Relaxed point defects in KPrTiO4 (P-421m)

Each is one defect in a periodic cell, named by the atoms that it adds and removes. Nearby atoms may have rearranged, and its site needn't be the most stable one. Unless it was free, the lattice is the bulk crystal's, which may come from another functional.

Pr in place of one O atom (K16O63Pr17Ti16, charge +4, atomic moments summing to 0.8 μB), loosely relaxed in r2SCAN:
112
Lattice="10.8129 0 0 0 10.8129 0 0 0 13.4403" pbc="T T T"
K 1.362 4.073 1.104
K 4.059 1.27 1.186
K 9.382 1.28 1.205
K 6.78 4.102 1.221
K 4.056 6.763 1.156
K 9.374 6.771 1.189
K 1.397 9.48 1.219
O 1.325 1.272 1.337
O 9.386 4.035 1.341
K 6.782 9.488 1.322
O 4.19 4.033 1.405
O 1.326 6.895 1.403
O 6.688 1.406 1.587
O 9.518 9.401 1.592
O 6.679 6.802 1.666
O 4.093 9.389 1.671
Ti 1.335 1.305 3.055
Ti 4.108 4.038 3.122
Ti 9.411 4.042 3.06
Ti 1.332 6.812 3.119
Ti 6.741 1.356 3.323
Ti 9.462 9.45 3.328
O 10.753 2.644 3.411
O 2.74 2.652 3.414
O 2.729 5.435 3.408
O 10.76 5.451 3.414
Ti 6.739 6.775 3.403
Ti 4.069 9.445 3.409
O 8.121 0.015 3.612
O 0.03 0.025 3.733
O 2.653 0.025 3.684
O 8.127 2.734 3.715
O 8.127 5.361 3.671
O 5.392 0.015 3.781
O 5.373 2.728 3.843
O 5.366 5.365 3.827
O 0.024 8.078 3.843
O 2.661 8.068 3.832
O 8.122 8.098 3.775
O 5.387 8.094 3.96
Pr 1.325 4.033 4.64
Pr 6.826 4.053 5.234
Pr 1.348 9.52 5.232
Pr 9.455 1.358 5.332
Pr 9.472 6.659 5.348
Pr 6.852 9.554 5.321
Pr 3.959 1.372 5.351
Pr 3.937 6.635 5.359
O 6.947 1.295 5.784
O 6.979 6.53 5.833
O 9.396 9.645 5.781
O 3.821 9.685 5.836
O 1.401 1.876 6.036
O 3.504 4.104 6.038
O 9.906 4.097 5.989
O 1.393 6.178 6.052
Pr 1.399 4.085 7.461
O 6.794 3.877 7.603
O 4.288 6.99 7.642
O 1.164 9.492 7.6
O 9.416 1.3 7.73
O 4.332 1.361 7.686
O 9.471 7.028 7.685
O 6.74 9.441 7.675
Pr 6.777 6.879 8.142
Pr 4.179 9.475 8.141
Pr 9.388 9.482 8.148
Pr 1.268 1.033 8.22
Pr 6.784 1.278 8.151
Pr 4.456 3.967 8.19
Pr 9.153 3.971 8.211
Pr 1.265 7.15 8.193
O 2.677 5.372 9.332
O 2.668 2.751 9.428
O 0.054 5.364 9.43
O 0.057 2.753 9.541
O 8.089 5.418 9.737
O 2.718 10.784 9.741
O 5.459 5.415 9.762
O 8.108 8.123 9.845
O 2.714 8.154 9.761
O 5.423 10.808 9.843
O 8.107 10.808 9.834
O 5.455 2.704 9.919
O 8.085 2.698 9.887
O 0.005 8.15 9.921
O 5.424 8.123 9.875
O 10.808 10.779 9.896
Ti 4.078 1.335 10.138
Ti 4.068 6.766 10.084
Ti 9.447 6.777 10.141
Ti 9.437 1.325 10.2
Ti 1.381 4.079 10.192
Ti 6.774 4.078 10.332
Ti 1.377 9.468 10.335
Ti 6.767 9.467 10.315
O 3.963 6.662 11.814
O 3.963 1.371 11.868
O 9.488 1.377 11.931
O 1.409 4.106 11.928
O 9.483 6.662 11.871
O 6.789 4.135 12.051
O 1.438 9.484 12.054
O 6.784 9.486 12.051
K 1.332 1.374 12.186
K 4.098 4.026 12.222
K 9.488 4.029 12.19
K 1.328 6.795 12.223
K 6.735 1.385 12.267
K 6.733 6.8 12.279
K 4.101 9.436 12.279
K 9.495 9.44 12.269

Pr in place of one K atom (K15O64Pr17Ti16, charge +2), loosely relaxed in r2SCAN:
112
Lattice="10.8129 0 0 0 10.8129 0 0 0 13.4403" pbc="T T T"
K 4.043 1.293 1.216
K 9.417 1.304 1.213
K 6.772 4.089 1.227
K 9.409 6.741 1.217
K 4.05 6.753 1.224
K 1.389 9.468 1.226
K 6.794 9.495 1.168
O 6.714 1.396 1.516
O 1.309 1.619 1.548
O 3.856 4.007 1.544
O 9.73 4.008 1.549
O 1.307 6.562 1.545
O 6.716 6.814 1.529
O 4.112 9.414 1.528
O 9.509 9.412 1.516
Pr 1.37 4.08 1.656
Ti 1.338 1.314 3.337
Ti 6.75 1.335 3.262
Ti 4.1 4.036 3.341
Ti 9.428 4.037 3.338
Ti 1.337 6.798 3.341
Ti 6.749 6.788 3.275
Ti 4.088 9.448 3.274
Ti 9.448 9.448 3.263
O 2.7 0.002 3.563
O 2.652 5.35 3.582
O 8.116 5.4 3.565
O 8.11 10.809 3.593
O 2.656 2.738 3.674
O 5.396 2.695 3.747
O 8.111 2.697 3.667
O 0.04 5.354 3.676
O 5.393 5.402 3.651
O 2.702 8.092 3.654
O 8.11 8.106 3.704
O 10.808 8.094 3.748
O 5.406 10.81 3.7
O 10.811 10.81 3.663
O 0.032 2.73 3.759
O 5.406 8.105 3.798
Pr 4.019 1.302 5.317
Pr 9.423 1.304 5.321
Pr 6.782 4.09 5.324
Pr 4.02 6.714 5.312
Pr 9.42 6.712 5.317
Pr 1.385 9.487 5.325
Pr 6.798 9.505 5.318
Pr 1.381 4.083 5.363
O 1.453 1.258 5.731
O 9.369 4.15 5.734
O 3.967 4.153 5.725
O 1.456 6.667 5.724
O 6.871 1.263 5.778
O 6.871 6.612 5.768
O 3.91 9.57 5.767
O 9.373 9.569 5.778
O 4.112 1.486 7.628
O 9.607 1.495 7.63
O 6.643 3.961 7.632
O 4.114 6.818 7.624
O 9.599 6.815 7.628
O 1.263 9.342 7.631
O 6.634 9.335 7.627
O 1.282 3.98 7.662
Pr 1.325 1.399 8.143
Pr 6.713 1.397 8.131
Pr 4.075 4.031 8.141
Pr 9.519 4.03 8.144
Pr 1.326 6.768 8.141
Pr 6.712 6.775 8.129
Pr 4.08 9.42 8.128
Pr 9.516 9.42 8.132
O 8.115 0.002 9.616
O 8.113 5.403 9.649
O 0.007 0 9.718
O 2.703 0 9.651
O 5.403 0.003 9.707
O 8.113 2.707 9.715
O 2.694 5.393 9.732
O 5.402 5.405 9.736
O 2.705 8.101 9.733
O 8.116 8.103 9.703
O 2.691 2.715 9.786
O 5.401 2.706 9.811
O 0.015 5.391 9.79
O 0.006 8.101 9.811
O 5.401 8.102 9.808
O 0.017 2.716 9.858
Ti 9.455 1.342 10.147
Ti 6.768 9.468 10.127
Ti 4.044 1.34 10.163
Ti 6.767 4.065 10.157
Ti 4.045 6.744 10.187
Ti 9.453 6.744 10.161
Ti 1.366 9.466 10.157
Ti 1.365 4.063 10.281
O 4.022 1.299 11.91
O 9.413 1.301 11.894
O 6.8 4.095 11.908
O 4.023 6.723 11.934
O 9.411 6.723 11.908
O 1.395 9.5 11.908
O 6.806 9.505 11.873
O 1.386 4.087 12.073
K 1.321 1.353 12.193
K 6.731 1.375 12.175
K 4.106 4.02 12.194
K 9.465 4.021 12.195
K 1.319 6.808 12.195
K 6.732 6.796 12.182
K 4.096 9.431 12.182
K 9.488 9.43 12.175

Pr in place of one K atom (K15O64Pr17Ti16, charge +1, atomic moments summing to 0.9 μB), loosely relaxed in r2SCAN:
112
Lattice="10.8129 0 0 0 10.8129 0 0 0 13.4403" pbc="T T T"
K 4.04 1.297 1.23
K 9.419 1.304 1.23
K 6.771 4.089 1.243
K 9.412 6.741 1.231
K 4.049 6.751 1.236
K 1.388 9.47 1.242
K 6.793 9.493 1.211
O 6.715 1.4 1.507
O 1.312 1.622 1.541
O 3.848 4.012 1.534
O 9.734 4.012 1.541
O 1.312 6.552 1.536
O 6.718 6.804 1.517
O 4.104 9.417 1.517
O 9.512 9.414 1.508
Pr 1.372 4.074 1.692
Ti 1.341 1.319 3.339
Ti 6.75 1.34 3.263
Ti 4.094 4.038 3.34
Ti 9.432 4.039 3.34
Ti 1.339 6.794 3.342
Ti 6.75 6.783 3.274
Ti 4.083 9.449 3.273
Ti 9.454 9.448 3.264
O 2.702 0 3.582
O 2.657 5.355 3.601
O 8.114 5.402 3.582
O 8.111 10.811 3.606
O 2.663 2.734 3.68
O 8.11 2.699 3.673
O 0.037 5.36 3.681
O 5.398 5.403 3.661
O 2.703 8.097 3.662
O 8.11 8.108 3.703
O 0 10.81 3.673
O 5.408 10.81 3.703
O 0.033 2.731 3.765
O 5.4 2.697 3.757
O 5.406 8.106 3.803
O 10.809 8.099 3.759
Pr 4.019 1.306 5.302
Pr 9.416 1.308 5.305
Pr 6.789 4.086 5.31
Pr 4.02 6.724 5.299
Pr 9.414 6.723 5.302
Pr 1.391 9.483 5.31
Pr 6.802 9.499 5.3
Pr 1.385 4.077 5.359
O 1.446 1.261 5.742
O 3.969 4.154 5.737
O 9.381 4.151 5.742
O 1.448 6.661 5.738
O 6.864 1.259 5.787
O 6.865 6.614 5.779
O 3.921 9.571 5.778
O 9.378 9.57 5.787
O 4.126 1.476 7.627
O 9.603 1.483 7.63
O 6.643 3.96 7.631
O 4.127 6.822 7.623
O 9.595 6.821 7.628
O 6.633 9.34 7.628
O 1.255 9.351 7.631
O 1.273 3.978 7.664
Pr 1.325 1.396 8.132
Pr 6.717 1.399 8.125
Pr 4.079 4.021 8.132
Pr 9.505 4.02 8.132
Pr 1.326 6.784 8.131
Pr 6.716 6.784 8.122
Pr 4.081 9.413 8.122
Pr 9.51 9.414 8.125
O 8.113 0.001 9.619
O 8.112 5.402 9.646
O 2.702 10.811 9.646
O 0.006 -0.001 9.718
O 5.403 0.002 9.709
O 8.112 2.705 9.718
O 2.695 5.395 9.707
O 5.402 5.404 9.73
O 2.704 8.102 9.73
O 8.115 8.103 9.708
O 0.012 2.712 9.845
O 2.693 2.71 9.768
O 5.401 2.706 9.812
O 0.011 5.393 9.767
O 0.006 8.101 9.812
O 5.402 8.102 9.811
Ti 9.453 1.34 10.145
Ti 6.768 9.467 10.13
Ti 4.043 1.339 10.156
Ti 1.362 4.062 10.244
Ti 6.766 4.064 10.152
Ti 4.044 6.745 10.174
Ti 9.452 6.743 10.155
Ti 1.365 9.466 10.153
O 4.017 1.3 11.904
O 9.414 1.301 11.893
O 6.8 4.095 11.904
O 4.019 6.72 11.922
O 9.413 6.718 11.903
O 1.395 9.5 11.904
O 6.806 9.505 11.878
O 1.387 4.088 12.029
K 1.32 1.36 12.2
K 6.729 1.375 12.189
K 4.099 4.02 12.199
K 9.473 4.02 12.199
K 1.319 6.8 12.198
K 6.73 6.796 12.194
K 4.096 9.43 12.193
K 9.487 9.428 12.189

Pr in place of one Ti atom (K16O64Pr17Ti15, charge -1), loosely relaxed in r2SCAN:
112
Lattice="10.8129 0 0 0 10.8129 0 0 0 13.4403" pbc="T T T"
K 4.003 1.325 1.241
K 3.991 6.691 1.215
K 9.437 6.703 1.241
K 6.795 9.499 1.241
K 9.434 1.324 1.272
K 6.8 4.087 1.261
K 1.386 9.503 1.261
O 6.7 1.417 1.509
O 6.695 6.794 1.485
O 4.09 9.394 1.486
O 9.526 9.401 1.509
O 1.301 1.368 1.574
O 4.139 4.002 1.583
O 9.478 4.002 1.574
K 1.373 4.077 1.551
O 1.301 6.844 1.584
Ti 6.74 6.768 3.241
Ti 4.065 9.442 3.242
Ti 1.346 1.349 3.319
Ti 6.741 1.363 3.264
Ti 4.076 4.048 3.328
Ti 9.46 4.048 3.319
Ti 1.346 6.779 3.328
Ti 9.474 9.444 3.263
O 8.107 10.81 3.548
O 2.718 5.42 3.63
O 8.097 5.417 3.578
O 8.101 8.111 3.649
O 2.714 10.799 3.578
O 5.408 10.804 3.647
O 2.71 2.698 3.728
O 8.101 2.698 3.697
O 5.419 5.415 3.696
O 10.808 5.413 3.727
O 2.713 8.121 3.7
O 5.411 8.113 3.741
O 10.807 10.804 3.694
O 5.416 2.697 3.797
O 10.809 2.699 3.818
O 10.808 8.118 3.797
Pr 4.049 1.268 5.288
Pr 9.392 1.278 5.287
Pr 1.38 4.086 5.315
Pr 6.807 4.098 5.294
Pr 9.382 6.748 5.288
Pr 4.061 6.759 5.304
Pr 1.391 9.514 5.294
Pr 6.801 9.507 5.279
O 6.875 1.204 5.733
O 6.867 6.672 5.749
O 3.969 9.569 5.75
O 9.315 9.579 5.733
O 1.485 1.181 5.763
O 3.987 4.173 5.78
O 9.292 4.19 5.763
O 1.469 6.689 5.781
O 1.081 3.776 7.53
O 4.311 1.341 7.579
O 9.469 1.36 7.594
O 6.69 3.892 7.614
O 9.452 7.021 7.579
O 4.347 7.053 7.576
O 1.19 9.389 7.615
O 6.712 9.411 7.615
Pr 6.765 1.333 8.106
Pr 1.266 1.351 8.113
Pr 4.201 3.96 8.093
Pr 9.467 3.97 8.113
Pr 6.761 6.839 8.102
Pr 1.257 6.9 8.095
Pr 4.14 9.465 8.103
Pr 9.447 9.471 8.107
O 2.839 5.54 9.267
O 2.841 2.582 9.525
O 10.693 5.541 9.525
O 8.093 5.411 9.646
O 2.709 10.793 9.648
O 5.442 5.401 9.681
O 2.699 8.142 9.681
O 8.094 10.795 9.714
O 10.701 2.59 9.773
O 5.449 2.677 9.837
O 8.094 2.682 9.764
O 5.429 8.13 9.837
O 8.089 8.13 9.762
O 10.788 8.149 9.838
O 5.428 10.79 9.763
O 10.792 10.794 9.767
Ti 4.062 6.763 10.049
Ti 4.074 1.309 10.158
Ti 9.423 1.312 10.232
Ti 6.783 4.058 10.171
Ti 9.421 6.775 10.158
Ti 1.356 9.483 10.173
Ti 6.771 9.472 10.219
Pr 1.427 4.129 10.403
O 3.926 6.629 11.807
O 3.978 1.32 11.918
O 6.803 4.11 11.929
O 9.429 6.681 11.918
O 1.408 9.502 11.93
O 9.406 1.297 11.992
O 6.791 9.493 11.974
K 6.708 1.387 12.204
K 6.693 6.778 12.168
K 4.076 9.399 12.17
K 9.496 9.413 12.204
K 1.304 1.365 12.333
K 9.478 4.009 12.333
K 4.139 4.002 12.373
K 1.298 6.839 12.375
O 1.416 4.117 12.532

Ti in place of one O atom (K16O63Pr16Ti17, charge +2), relaxed in r2SCAN:
112
Lattice="10.8129 0 0 0 10.8129 0 0 0 13.4403" pbc="T T T"
K 8.664 0.554 0.454
K 3.902 1.363 1.244
K 6.852 4.108 1.238
K 9.469 6.608 1.247
K 4.046 6.751 1.234
K 1.405 9.55 1.237
K 1.385 4.091 1.263
K 6.678 9.386 1.311
O 6.541 1.494 1.455
O 4.114 4.034 1.519
O 1.327 6.818 1.522
O 6.761 6.776 1.538
O 9.602 9.246 1.458
O 4.071 9.465 1.537
O 0.777 1.504 1.794
O 9.62 3.477 1.805
Ti 9.838 1.722 2.635
Ti 6.737 1.391 3.197
Ti 9.498 9.442 3.199
O 8.233 0.124 3.261
Ti 4.089 4.093 3.265
Ti 1.389 6.794 3.267
Ti 6.765 6.79 3.29
Ti 4.085 9.469 3.289
O 2.692 0.001 3.644
Ti 1.4 1.39 3.601
Ti 9.499 4.102 3.609
O 8.112 5.398 3.65
O 2.746 5.451 3.635
O 5.458 0.006 3.686
O 2.674 2.776 3.7
O 0.07 5.381 3.704
O 5.419 5.435 3.698
O 2.73 8.123 3.7
O 8.114 8.164 3.688
O 10.736 0.041 3.805
O 8.141 2.632 3.804
O 5.406 2.726 3.801
O 0.023 8.115 3.801
O 5.424 8.128 3.764
Pr 4.123 1.323 5.307
Pr 6.714 4.119 5.306
Pr 4.064 6.766 5.308
Pr 9.435 6.83 5.307
Pr 1.414 9.423 5.306
Pr 6.791 9.498 5.329
Pr 1.493 4.197 5.391
Pr 9.368 1.263 5.516
O 1.34 1.464 5.671
O 9.576 4.031 5.672
O 6.875 1.164 5.824
O 4.017 4.196 5.808
O 1.492 6.723 5.808
O 6.889 6.681 5.777
O 3.975 9.594 5.776
O 9.272 9.576 5.824
O 4.149 1.473 7.619
O 6.689 3.968 7.613
O 9.585 6.851 7.619
O 6.615 9.322 7.642
O 1.264 9.392 7.613
O 9.594 1.48 7.727
O 1.347 4.048 7.676
O 4.183 6.885 7.653
Pr 1.37 1.423 8.125
Pr 9.536 4.073 8.126
Pr 6.734 6.833 8.131
Pr 4.132 9.438 8.131
Pr 6.689 1.409 8.161
Pr 4.111 4.077 8.156
Pr 1.373 6.811 8.155
Pr 9.522 9.394 8.161
O 2.724 0.03 9.622
O 8.119 0.008 9.595
O 8.142 5.426 9.621
O 0.039 0.011 9.686
O 0.038 2.74 9.749
O 2.714 2.725 9.717
O 8.122 2.739 9.683
O 0.024 5.416 9.718
O 2.738 5.439 9.714
O 5.442 5.446 9.736
O 2.744 8.143 9.735
O 5.424 0.033 9.772
O 5.409 2.739 9.833
O 0.037 8.111 9.833
O 8.143 8.125 9.769
O 5.445 8.147 9.878
Ti 9.479 1.367 10.035
Ti 6.797 4.106 10.147
Ti 1.404 9.498 10.148
Ti 4.028 1.371 10.17
Ti 1.392 4.093 10.168
Ti 9.483 6.73 10.169
Ti 4.086 6.787 10.194
Ti 6.799 9.501 10.193
O 9.464 1.352 11.774
O 3.95 1.344 11.915
O 1.399 4.099 11.918
O 6.859 4.139 11.894
O 9.457 6.652 11.915
O 4.056 6.756 11.939
O 1.438 9.557 11.895
O 6.902 9.601 11.948
K 6.609 1.486 12.04
K 9.597 9.309 12.041
K 4.112 4.07 12.215
K 1.372 6.813 12.215
K 6.771 6.825 12.215
K 4.124 9.47 12.215
K 1.267 1.413 12.264
K 9.528 3.967 12.262

Ti in place of one O atom (K16O63Pr16Ti17, charge +4), loosely relaxed in r2SCAN:
112
Lattice="10.8129 0 0 0 10.8129 0 0 0 13.4403" pbc="T T T"
K 9.483 1.385 1.18
K 1.322 4.028 1.179
K 6.736 4.122 1.24
K 3.994 6.777 1.226
K 9.395 6.781 1.24
K 6.739 9.522 1.226
O 6.819 1.424 1.529
K 4.217 1.485 1.484
O 4.015 4.09 1.533
O 1.281 6.693 1.528
O 6.692 6.826 1.488
K 1.217 9.296 1.482
O 3.975 9.539 1.454
O 9.425 9.503 1.532
O 1.25 1.449 1.646
O 9.474 4.045 1.553
Ti 6.712 6.805 3.229
Ti 4.028 9.486 3.212
Ti 6.779 1.389 3.275
Ti 4.03 4.101 3.28
Ti 9.438 4.079 3.294
Ti 1.314 6.736 3.274
Ti 9.414 9.486 3.279
Ti 1.315 1.387 3.382
O 5.392 0.028 3.645
O 8.076 5.441 3.613
O 2.675 8.123 3.646
O 2.691 0.011 3.663
O 8.097 0.038 3.701
O 5.397 2.735 3.721
O 2.666 5.419 3.701
O 5.37 5.453 3.683
O 5.366 8.149 3.696
O 8.063 8.147 3.684
O 10.78 8.119 3.718
O 10.775 0.01 3.752
O 2.693 2.739 3.751
O 8.107 2.721 3.761
O 10.795 5.409 3.761
O 10.779 2.736 3.854
Pr 4.056 1.334 5.254
Pr 9.415 1.339 5.303
Pr 1.363 4.101 5.303
Pr 6.741 4.137 5.256
Pr 4.023 6.788 5.284
Pr 9.381 6.774 5.256
Pr 1.366 9.461 5.254
Pr 6.725 9.495 5.284
O 1.41 1.294 5.713
O 6.777 1.279 5.814
O 3.983 4.173 5.798
O 9.319 4.198 5.791
O 1.426 6.742 5.814
O 6.789 6.731 5.783
O 3.985 9.529 5.8
O 9.343 9.533 5.798
O 6.681 4.001 7.635
O 9.516 6.837 7.635
O 4.053 1.476 7.652
O 4.129 6.852 7.669
O 6.663 9.387 7.669
O 1.225 9.461 7.652
O 9.65 1.532 7.836
O 1.171 3.865 7.836
Pr 1.485 1.216 7.973
Pr 9.324 4.195 8.033
Pr 6.608 1.405 8.082
Pr 4.158 4.054 8.059
Pr 6.69 6.824 8.1
Pr 1.296 6.905 8.083
Pr 4.129 9.39 8.115
Pr 9.466 9.361 8.059
O 5.454 0.03 9.709
O 8.113 2.757 9.715
O 2.712 5.34 9.656
O 5.385 5.42 9.705
O 10.76 5.404 9.718
O 8.062 5.455 9.715
O 2.674 8.064 9.706
O 8.096 8.131 9.703
O 2.813 10.704 9.737
O 8.177 10.804 9.656
Ti 9.359 1.379 9.767
O 5.334 2.737 9.768
Ti 1.324 4.158 9.767
O 10.778 8.183 9.769
O 0.241 0.284 9.861
O 2.422 2.465 9.858
O 5.395 8.121 9.866
Ti 4.056 6.756 10.142
Ti 6.761 9.46 10.142
Ti 4.079 1.308 10.176
Ti 6.705 4.112 10.168
Ti 9.405 6.812 10.169
Ti 1.396 9.437 10.177
Ti 0.816 1.888 11.122
O 9.876 1.617 11.658
O 1.089 3.64 11.659
O 4.18 1.33 11.913
O 6.705 4.095 11.902
O 3.977 6.67 11.877
O 9.421 6.813 11.903
O 1.374 9.335 11.913
O 6.846 9.538 11.877
K 6.854 1.405 12.21
K 3.97 4.007 12.205
K 1.298 6.654 12.211
K 6.718 6.799 12.23
K 4.225 9.291 12.157
K 9.509 9.549 12.206
K 9.349 4.168 12.279
K 2.311 0.393 13.205

Ti in place of one O atom (K16O63Pr16Ti17, charge +6), loosely relaxed in r2SCAN:
112
Lattice="10.8129 0 0 0 10.8129 0 0 0 13.4403" pbc="T T T"
K 2.516 0.188 0.129
K 9.483 1.366 1.135
K 1.339 4.028 1.132
K 4.007 6.769 1.231
K 6.749 9.51 1.232
K 6.764 4.145 1.254
K 9.373 6.752 1.255
O 6.8 1.424 1.51
O 9.486 4.03 1.536
O 4.04 4.107 1.547
O 1.281 6.713 1.508
O 6.678 6.839 1.524
O 4.047 9.468 1.478
O 9.409 9.476 1.546
O 1.213 1.485 1.638
K 4.231 1.556 1.639
K 1.145 9.285 1.638
Ti 4.044 9.47 3.235
Ti 6.788 1.394 3.256
Ti 4.036 4.119 3.292
Ti 9.441 4.075 3.27
Ti 1.31 6.727 3.255
Ti 6.711 6.805 3.255
Ti 9.397 9.479 3.292
Ti 1.304 1.397 3.374
O 2.697 0.004 3.615
O 8.077 5.439 3.613
O 5.397 0.036 3.671
O 8.086 0.039 3.697
O 2.706 2.745 3.742
O 5.406 2.738 3.743
O 8.103 2.722 3.747
O 2.664 5.43 3.697
O 10.794 5.413 3.745
O 5.372 5.457 3.725
O 2.667 8.118 3.674
O 8.059 8.144 3.726
O 10.777 8.109 3.741
O 10.769 10.809 3.74
O 5.369 8.146 3.77
O 10.769 2.746 3.862
Pr 4.081 1.345 5.244
Pr 1.354 9.437 5.244
Pr 9.382 1.348 5.28
Pr 1.352 4.135 5.28
Pr 6.757 4.137 5.263
Pr 4.011 6.769 5.293
Pr 9.381 6.756 5.262
Pr 6.744 9.507 5.291
O 1.421 1.276 5.576
O 6.802 1.283 5.85
O 3.957 4.184 5.814
O 9.294 4.223 5.802
O 6.82 6.699 5.849
O 3.956 9.562 5.815
O 9.335 9.557 5.813
O 1.421 6.715 5.851
O 4.155 1.589 7.722
O 6.676 3.97 7.691
O 4.116 6.825 7.72
O 9.545 6.844 7.691
O 1.117 9.363 7.726
O 6.698 9.401 7.718
Pr 1.417 1.291 7.758
O 9.588 1.649 7.863
O 1.049 3.921 7.861
Pr 9.314 4.203 8.035
Pr 6.682 1.438 8.101
Pr 4.206 4.107 8.054
Pr 1.263 6.833 8.101
Pr 6.717 6.797 8.149
Pr 4.212 9.311 8.07
Pr 9.409 9.313 8.054
O 2.788 10.731 9.316
O 0.279 0.425 9.575
O 2.29 2.431 9.573
O 2.71 5.324 9.717
O 8.194 10.805 9.724
O 5.417 0.04 9.796
Ti 9.374 1.337 9.847
O 8.166 2.757 9.847
Ti 1.366 4.142 9.844
O 5.398 5.417 9.766
O 10.759 5.352 9.844
O 8.064 5.452 9.753
O 2.664 8.102 9.794
O 8.098 8.118 9.765
Ti 4.025 1.315 9.873
O 5.307 2.728 9.895
O 5.41 8.107 9.896
O 10.787 8.213 9.897
Ti 1.39 9.492 9.869
Ti 6.733 4.107 10.239
Ti 4.078 6.744 10.18
Ti 9.409 6.782 10.238
Ti 6.773 9.438 10.184
Ti 1.294 1.405 11.057
O 10.191 1.508 11.535
O 1.189 3.328 11.529
O 3.283 1.358 11.571
O 1.348 10.238 11.568
O 3.964 6.684 11.908
O 6.832 9.549 11.912
O 6.734 4.09 11.964
O 9.427 6.779 11.963
K 4.183 9.332 12.03
K 6.684 1.401 12.213
K 3.968 3.974 12.227
K 1.301 6.823 12.212
K 9.544 9.546 12.228
K 9.47 4.044 12.258
K 6.722 6.795 12.305

Ti in place of one O atom (K16O63Pr16Ti17, charge +3, atomic moments summing to 0.9 μB), relaxed in r2SCAN:
112
Lattice="10.8129 0 0 0 10.8129 0 0 0 13.4403" pbc="T T T"
K 8.602 0.492 0.409
K 3.901 1.364 1.228
K 1.388 4.095 1.248
K 6.854 4.111 1.221
K 9.47 6.608 1.228
K 4.04 6.746 1.213
K 1.406 9.556 1.222
K 6.658 9.367 1.299
O 6.545 1.503 1.47
O 4.12 4.033 1.529
O 1.327 6.826 1.53
O 6.754 6.773 1.545
O 9.611 9.248 1.471
O 4.066 9.458 1.545
O 0.781 1.514 1.82
O 9.625 3.486 1.824
Ti 9.839 1.729 2.589
O 8.258 0.15 3.217
Ti 6.724 1.385 3.202
Ti 9.492 9.428 3.203
Ti 4.094 4.099 3.267
Ti 1.395 6.799 3.268
Ti 6.755 6.793 3.289
Ti 4.088 9.459 3.289
O 2.699 0.011 3.636
Ti 1.426 1.381 3.624
Ti 9.49 4.13 3.627
O 8.12 5.404 3.639
O 2.747 5.452 3.623
O 5.468 0.001 3.675
O 2.674 2.773 3.698
O 0.067 5.381 3.7
O 5.427 5.432 3.7
O 2.728 8.132 3.702
O 8.109 8.173 3.676
O 10.726 0.064 3.799
O 8.167 2.621 3.799
O 5.419 2.725 3.799
O 0.022 8.128 3.799
O 5.42 8.125 3.758
Pr 4.148 1.319 5.331
Pr 6.714 4.122 5.324
Pr 4.062 6.764 5.322
Pr 9.431 6.853 5.331
Pr 1.417 9.421 5.325
Pr 1.496 4.201 5.399
Pr 6.779 9.486 5.353
Pr 9.353 1.246 5.512
O 1.339 1.454 5.653
O 9.566 4.036 5.653
O 6.864 1.153 5.814
O 4.02 4.197 5.799
O 1.493 6.725 5.8
O 6.898 6.685 5.769
O 3.98 9.603 5.768
O 9.26 9.566 5.815
O 4.151 1.47 7.622
O 6.693 3.968 7.612
O 4.182 6.884 7.648
O 9.583 6.852 7.622
O 6.616 9.323 7.649
O 1.265 9.396 7.613
O 9.59 1.474 7.723
O 1.347 4.047 7.668
Pr 1.365 1.42 8.135
Pr 9.533 4.067 8.135
Pr 6.735 6.833 8.143
Pr 4.132 9.439 8.143
Pr 6.693 1.406 8.172
Pr 4.11 4.076 8.164
Pr 1.373 6.811 8.164
Pr 9.519 9.397 8.173
O 2.723 0.031 9.624
O 8.119 0.007 9.605
O 8.143 5.425 9.623
O 0.039 0.011 9.69
O 0.038 2.739 9.747
O 2.712 2.724 9.716
O 8.122 2.739 9.687
O 0.024 5.413 9.717
O 2.737 5.438 9.714
O 5.442 5.446 9.736
O 2.744 8.142 9.735
O 5.424 0.032 9.777
O 5.409 2.739 9.831
O 0.038 8.111 9.831
O 8.143 8.125 9.774
O 5.445 8.146 9.88
Ti 9.479 1.367 10.045
Ti 4.027 1.372 10.174
Ti 1.392 4.093 10.175
Ti 6.796 4.107 10.152
Ti 9.484 6.728 10.173
Ti 4.086 6.786 10.199
Ti 1.406 9.497 10.153
Ti 6.799 9.5 10.204
O 9.469 1.357 11.783
O 3.949 1.346 11.918
O 1.399 4.099 11.923
O 6.856 4.141 11.897
O 9.46 6.65 11.917
O 4.056 6.755 11.941
O 1.44 9.554 11.898
K 6.602 1.496 12.025
K 9.608 9.301 12.026
O 6.905 9.604 11.96
K 4.111 4.071 12.212
K 1.372 6.813 12.211
K 6.772 6.823 12.208
K 4.122 9.47 12.209
K 1.269 1.412 12.255
K 9.527 3.969 12.253
